Relaxed surfaces of AuAl2 (Fm-3m)

Miller indices refer to the conventional cell with roughly a = 6.0 Å. A slab's termination, or an adsorbate's site, needn't be the most stable one. Unless it was free, the lattice is the bulk crystal's, which may come from another functional.

A (111) slab with H2O added as an adsorbate (Al18Au9H2O), relaxed in RPBE with the first 18 atoms held:
30
Lattice="0 7.4708 0 -6.4699 3.7354 0 0 0 23.0244" pbc="T T F"
Al -2.157 1.245 6.082
Al -4.313 4.981 6.082
Al 0 4.981 6.082
Au 0 0 6.753
Au -2.157 3.735 6.753
Au -4.313 7.471 6.753
Al -4.313 2.49 7.6
Al 0 2.49 7.6
Al -2.157 6.226 7.6
Al 0 0 9.412
Al -2.157 3.735 9.412
Al -4.313 7.471 9.412
Au -4.313 2.49 10.262
Au 0 2.49 10.262
Au -2.157 6.226 10.262
Al -2.157 1.245 11.113
Al -4.313 4.981 11.113
Al 0 4.981 11.113
Al -4.318 2.495 12.94
Al -6.468 6.218 12.94
Al -2.147 6.231 12.932
Au -2.162 1.25 13.774
Au -4.304 4.985 13.777
Au -6.468 8.707 13.774
Al -6.46 3.739 14.452
Al -2.152 3.734 14.478
Al -4.311 7.474 14.478
O -0.375 7.253 16.476
H -0.502 6.282 16.556
H -1.276 7.639 16.552
